Relaxed crystal structures

Ca2Pd6Ge (Fm-3m), relaxed in r2SCAN:
{"group": "Fm-3m", "cell": {"a": 8.658}, "sites": [["Ca", "8c", 0.25, 0.25, 0.25], ["Ge", "4a", 0, 0, 0], ["Pd", "24e", 0.2744, 0, 0]]}

NaCaPd6Ge (R3m), relaxed in r2SCAN:
{"group": "R3m", "cell": {"a": 5.641, "c": 17.29}, "sites": [["Ca", "3a", 0, 0, 0.275], ["Na", "3a", 0, 0, 0.7158], ["Pd", "9b", 0.1655, 0.8345, 0.557], ["Pd", "9b", 0.8356, 0.1644, 0.431], ["Ge", "3a", 0, 0, -0.0052]]}

CaLuPd6Ge (R3m), relaxed in r2SCAN:
{"group": "R3m", "cell": {"a": 5.722, "c": 16.86}, "sites": [["Ca", "3a", 0, 0, 0.275], ["Lu", "3a", 0, 0, 0.7364], ["Pd", "9b", 0.1618, 0.8382, 0.5692], ["Pd", "9b", 0.8376, 0.1624, 0.4384], ["Ge", "3a", 0, 0, 0.0034]]}

CaLuPd6Ge (R3m), relaxed in PBEsol:
{"group": "R3m", "cell": {"a": 5.68, "c": 16.724}, "sites": [["Ca", "3a", 0, 0, 0.275], ["Lu", "3a", 0, 0, 0.7368], ["Pd", "9b", 0.1619, 0.8381, 0.5689], ["Pd", "9b", 0.8376, 0.1624, 0.4387], ["Ge", "3a", 0, 0, 0.0035]]}

Ca8Sc2Pd30Ge5 (R-3m), relaxed in r2SCAN:
{"group": "R-3m", "cell": {"a": 5.729, "c": 84.327}, "sites": [["Ge", "3a", 0, 0, 0], ["Ge", "6c", 0, 0, 0.3989], ["Ge", "6c", 0, 0, 0.2004], ["Sc", "6c", 0, 0, 0.3478], ["Ca", "6c", 0, 0, 0.0534], ["Ca", "6c", 0, 0, 0.255], ["Ca", "6c", 0, 0, 0.454], ["Ca", "6c", 0, 0, 0.1453], ["Pd", "18h", 0.8243, 0.1757, 0.0185], ["Pd", "18h", 0.5018, 0.4982, 0.0445], ["Pd", "18h", 0.1629, 0.8371, 0.0862], ["Pd", "18h", 0.8368, 0.1632, 0.1122], ["Pd", "18h", 0.4965, 0.5035, 0.1537]]}

CaScPd6Ge (R-3m), no spin, relaxed in r2SCAN:
{"group": "R-3m", "cell": {"a": 5.692, "c": 33.55}, "sites": [["Ge", "3a", 0, 0, 0], ["Ge", "3b", 0, 0, 0.5], ["Sc", "6c", 0, 0, 0.3678], ["Ca", "6c", 0, 0, 0.1356], ["Pd", "18h", 0.8254, 0.1746, 0.0477], ["Pd", "18h", 0.5014, 0.4986, 0.1132]]}

Ca3ScPd12Ge2 (P21/m), relaxed in r2SCAN:
{"group": "P2_1/m", "cell": {"a": 9.944, "b": 5.731, "c": 22.543, "beta": 99.19}, "sites": [["Ge", "2e", 0.7051, 0.25, 0.0024], ["Ge", "2e", 0.4723, 0.25, 0.2494], ["Ge", "2e", 0.9731, 0.25, 0.7568], ["Ge", "2e", 0.2306, 0.25, 0.5022], ["Sc", "2e", 0.4464, 0.25, 0.0642], ["Sc", "2e", 0.0654, 0.25, 0.9467], ["Ca", "2e", 0.6845, 0.25, 0.8009], ["Ca", "2e", 0.8269, 0.25, 0.1995], ["Ca", "2e", 0.1823, 0.25, 0.2969], ["Ca", "2e", 0.3217, 0.25, 0.6996], ["Ca", "2e", 0.9338, 0.25, 0.547], ["Ca", "2e", 0.5717, 0.25, 0.4507], ["Pd", "2e", 0.9425, 0.25, 0.0548], ["Pd", "2e", 0.5396, 0.25, 0.9179], ["Pd", "2e", 0.1941, 0.25, 0.8178], ["Pd", "2e", 0.3008, 0.25, 0.1591], ["Pd", "2e", 0.6935, 0.25, 0.316], ["Pd", "2e", 0.8018, 0.25, 0.6698], ["Pd", "2e", 0.446, 0.25, 0.5705], ["Pd", "2e", 0.0509, 0.25, 0.4165], ["Pd", "4f", 0.0539, 0.004, 0.1579], ["Pd", "4f", 0.8166, 0.5098, 0.942], ["Pd", "4f", 0.4354, 0.501, 0.8216], ["Pd", "4f", 0.6999, 0.5137, 0.0816], ["Pd", "4f", 0.4401, 0.5074, 0.3299], ["Pd", "4f", 0.0627, 0.5012, 0.6829], ["Pd", "4f", 0.1917, 0.5075, 0.583], ["Pd", "4f", 0.3113, 0.5035, 0.4285]]}

CaLuPd6Ge (P21/m), relaxed in r2SCAN:
{"group": "P2_1/m", "cell": {"a": 10.126, "b": 5.76, "c": 6.423, "beta": 122.11}, "sites": [["Ge", "2e", 0.2078, 0.25, 0.0028], ["Ca", "2e", 0.9862, 0.25, 0.2058], ["Lu", "2e", 0.518, 0.25, 0.7836], ["Pd", "2e", 0.4961, 0.25, 0.2356], ["Pd", "2e", 0.9517, 0.25, 0.6516], ["Pd", "4f", 0.2863, 0.5102, 0.3442], ["Pd", "4f", 0.2639, 0.5038, 0.7552]]}

CaLuPd6Ge (P21/m), relaxed in PBEsol:
{"group": "P2_1/m", "cell": {"a": 10.002, "b": 5.703, "c": 6.404, "beta": 122.09}, "sites": [["Ge", "2e", 0.2076, 0.25, 0.0056], ["Ca", "2e", 0.9855, 0.25, 0.2035], ["Lu", "2e", 0.52, 0.25, 0.7867], ["Pd", "2e", 0.4966, 0.25, 0.2345], ["Pd", "2e", 0.9527, 0.25, 0.649], ["Pd", "4f", 0.2873, 0.5095, 0.3477], ["Pd", "4f", 0.2623, 0.5022, 0.7538]]}

CaScPd6Ge (P21/m), relaxed in r2SCAN:
{"group": "P2_1/m", "cell": {"a": 10.084, "b": 5.713, "c": 6.363, "beta": 122.2}, "sites": [["Ge", "2e", 0.2018, 0.25, -0.001], ["Ca", "2e", 0.9904, 0.25, 0.2159], ["Sc", "2e", 0.5158, 0.25, 0.7863], ["Pd", "2e", 0.4918, 0.25, 0.2211], ["Pd", "2e", 0.9419, 0.25, 0.6527], ["Pd", "4f", 0.3003, 0.5093, 0.3526], ["Pd", "4f", 0.2697, 0.5033, 0.7614]]}

Ca3ScPd12Ge2 (P21/m), relaxed in r2SCAN:
{"group": "P2_1/m", "cell": {"a": 10.045, "b": 5.757, "c": 12.915, "beta": 122.28}, "sites": [["Ge", "2e", 0.2105, 0.25, 0.0022], ["Ge", "2e", 0.2163, 0.25, 0.5043], ["Sc", "2e", 0.5129, 0.25, 0.891], ["Ca", "2e", 0.9868, 0.25, 0.1015], ["Ca", "2e", 0.9865, 0.25, 0.6046], ["Ca", "2e", 0.5248, 0.25, 0.3967], ["Pd", "2e", 0.498, 0.25, 0.1139], ["Pd", "2e", 0.952, 0.25, 0.8316], ["Pd", "2e", 0.5031, 0.25, 0.6244], ["Pd", "2e", 0.9557, 0.25, 0.3252], ["Pd", "4f", 0.2893, 0.5153, 0.1667], ["Pd", "4f", 0.2665, 0.5052, 0.8811], ["Pd", "4f", 0.2856, 0.5041, 0.677], ["Pd", "4f", 0.2515, 0.4993, 0.3668]]}
